Relaxed structures: P63/mmc Zr2N2S(0001) on R-3m Sb2Te3(0001)

4 cells of Zr2N2S(0001) on 3 of Sb2Te3(0001), with [2-1-10] along [10-10]; the film is strained by +2.7% and +2.7% in the plane and −1.7% along its normal. The learned potential PET-MAD placed the film on the substrate, for up to three pairs of terminations. DFT then relaxed up to 6 Å on each side of the interface, with the rest of the substrate held and the rest of the film rigid, and the same atoms of each slab alone.

The interface (32 N, 16 S, 18 Sb, 27 Te and 32 Zr atoms), relaxed in r2SCAN+rVV10:
125
Lattice="0 7.4168 0 -6.4231 -3.7084 0 0 0 69.12" pbc="T T F"
Te -4.277 0 7.374
Te -6.418 3.709 7.374
Te -2.136 3.709 7.374
Sb -4.278 -2.469 9.066
Sb -6.419 1.239 9.066
Sb -2.137 1.239 9.066
Te -6.421 -1.234 11.038
Te -2.139 -1.234 11.038
Te -4.28 2.474 11.038
Sb -4.282 0 13.005
Sb 0 0 13.005
Sb -2.141 3.708 13.005
Te -4.282 -2.472 14.706
Te -2.141 1.236 14.706
Te 0 4.944 14.706
Te -2.141 -1.236 17.735
Te -4.282 2.472 17.735
Te 0 2.472 17.735
Sb -4.282 0 19.436
Sb 0 0 19.436
Sb -2.141 3.708 19.436
Te -4.282 -2.472 21.41
Te -2.141 1.236 21.41
Te 0 4.944 21.41
Sb -2.141 -1.236 23.384
Sb -4.282 2.472 23.384
Sb 0 2.472 23.384
Te -4.282 0 25.085
Te 0 0 25.085
Te -2.141 3.708 25.085
Te -4.282 -2.472 28.114
Te -2.141 1.236 28.114
Te 0 4.944 28.114
Sb -2.141 -1.236 29.815
Sb -4.282 2.472 29.815
Sb 0 2.472 29.815
Te -4.229 -0.003 31.775
Te -0.026 0.046 31.78
Te -2.169 3.661 31.778
Sb -2.141 1.234 33.644
Sb -4.282 4.943 33.819
Sb 0 4.942 33.786
Te -6.352 -1.14 35.469
Te -4.404 2.483 35.469
Te -2.087 6.066 35.47
N -3.261 -0.575 38.237
N -0.015 1.149 38.236
N -6.419 1.223 38.229
N -3.131 3.097 38.236
Zr -5.347 -0.617 38.674
Zr -2.136 1.223 38.735
Zr -5.36 3.071 38.673
Zr -2.124 4.924 38.675
S -4.284 1.226 40.547
S -1.058 3.082 40.548
S -4.277 4.931 40.535
S -1.064 6.776 40.547
Zr -5.347 -0.634 42.413
Zr -2.135 1.221 42.419
Zr -5.346 3.076 42.413
Zr -2.136 4.93 42.413
N -6.418 -2.487 42.825
N -3.205 -0.632 42.825
N -6.417 1.221 42.826
N -3.206 3.074 42.825
N -5.347 -0.633 44.548
N -2.136 1.221 44.548
N -5.347 3.075 44.548
N -2.136 4.929 44.548
Zr -6.417 -2.486 44.962
Zr -3.205 -0.632 44.962
Zr -6.417 1.222 44.962
Zr -3.205 3.076 44.962
S -4.275 1.219 46.839
S -1.063 3.074 46.839
S -4.275 4.928 46.839
S -1.063 6.782 46.839
Zr -6.416 -2.489 48.715
Zr -3.205 -0.635 48.715
Zr -6.416 1.219 48.715
Zr -3.205 3.073 48.715
N -5.346 -0.636 49.128
N -2.134 1.218 49.128
N -5.346 3.073 49.128
N -2.134 4.927 49.128
N -6.416 -2.489 50.859
N -3.205 -0.635 50.859
N -6.416 1.219 50.859
N -3.205 3.073 50.859
Zr -5.346 -0.636 51.273
Zr -2.135 1.218 51.273
Zr -5.346 3.072 51.273
Zr -2.135 4.926 51.273
S -4.276 1.22 53.149
S -1.065 3.074 53.149
S -4.276 4.928 53.149
S -1.065 6.782 53.149
Zr -5.347 -0.633 55.023
Zr -2.135 1.221 55.023
Zr -5.347 3.075 55.023
Zr -2.135 4.93 55.023
N -6.418 -2.487 55.438
N -3.206 -0.632 55.438
N -6.418 1.222 55.438
N -3.206 3.076 55.438
N -5.347 -0.633 57.168
N -2.136 1.221 57.168
N -5.347 3.075 57.168
N -2.136 4.929 57.168
Zr -6.419 -2.485 57.57
Zr -3.207 -0.631 57.57
Zr -6.419 1.223 57.57
Zr -3.207 3.077 57.57
S -4.276 1.219 59.446
S -1.065 3.073 59.446
S -4.276 4.928 59.446
S -1.065 6.782 59.446
Zr -6.415 -2.49 61.295
Zr -3.203 -0.635 61.295
Zr -6.415 1.219 61.295
Zr -3.203 3.073 61.295
N -5.344 -0.634 61.788
N -2.132 1.221 61.788
N -5.344 3.075 61.788
N -2.132 4.929 61.788

The strained slab of P63/mmc Zr2N2S(0001) alone (32 N, 16 S and 32 Zr atoms), relaxed in r2SCAN+rVV10:
80
Lattice="0 7.4168 0 -6.4231 -3.7084 0 0 0 38.4" pbc="T T F"
N -6.415 -2.494 7.414
N -3.204 -0.639 7.414
N -6.415 1.215 7.414
N -3.203 3.07 7.414
Zr -5.343 -0.639 7.893
Zr -2.132 1.215 7.893
Zr -5.344 3.07 7.893
Zr -2.132 4.922 7.893
S -4.273 1.214 9.751
S -1.062 3.069 9.751
S -4.273 4.923 9.751
S -1.062 6.777 9.751
Zr -5.343 -0.64 11.62
Zr -2.132 1.215 11.62
Zr -5.343 3.069 11.62
Zr -2.132 4.923 11.62
N -6.413 -2.494 12.034
N -3.202 -0.64 12.034
N -6.413 1.215 12.034
N -3.202 3.069 12.034
N -5.343 -0.64 13.755
N -2.132 1.214 13.755
N -5.343 3.068 13.755
N -2.132 4.922 13.755
Zr -6.412 -2.493 14.168
Zr -3.201 -0.639 14.168
Zr -6.412 1.215 14.168
Zr -3.201 3.07 14.168
S -4.271 1.213 16.046
S -1.059 3.067 16.046
S -4.271 4.921 16.046
S -1.059 6.775 16.046
Zr -6.412 -2.496 17.921
Zr -3.201 -0.642 17.921
Zr -6.412 1.212 17.921
Zr -3.201 3.067 17.921
N -5.341 -0.642 18.335
N -2.13 1.212 18.335
N -5.341 3.066 18.335
N -2.13 4.92 18.335
N -6.412 -2.496 20.065
N -3.201 -0.642 20.065
N -6.412 1.212 20.065
N -3.201 3.066 20.065
Zr -5.342 -0.643 20.479
Zr -2.131 1.211 20.479
Zr -5.342 3.066 20.479
Zr -2.131 4.92 20.479
S -4.272 1.213 22.355
S -1.061 3.067 22.355
S -4.272 4.921 22.355
S -1.061 6.776 22.355
Zr -5.343 -0.64 24.23
Zr -2.131 1.215 24.23
Zr -5.343 3.069 24.23
Zr -2.131 4.923 24.23
N -6.413 -2.493 24.645
N -3.202 -0.639 24.645
N -6.413 1.215 24.645
N -3.202 3.069 24.645
N -5.343 -0.64 26.375
N -2.132 1.214 26.375
N -5.343 3.068 26.375
N -2.132 4.922 26.375
Zr -6.415 -2.492 26.776
Zr -3.203 -0.638 26.776
Zr -6.415 1.217 26.776
Zr -3.203 3.071 26.776
S -4.272 1.212 28.652
S -1.061 3.067 28.652
S -4.272 4.921 28.652
S -1.061 6.775 28.652
Zr -6.411 -2.496 30.502
Zr -3.199 -0.642 30.502
Zr -6.411 1.212 30.502
Zr -3.199 3.066 30.502
N -5.34 -0.64 30.994
N -2.128 1.214 30.994
N -5.34 3.068 30.994
N -2.128 4.922 30.994
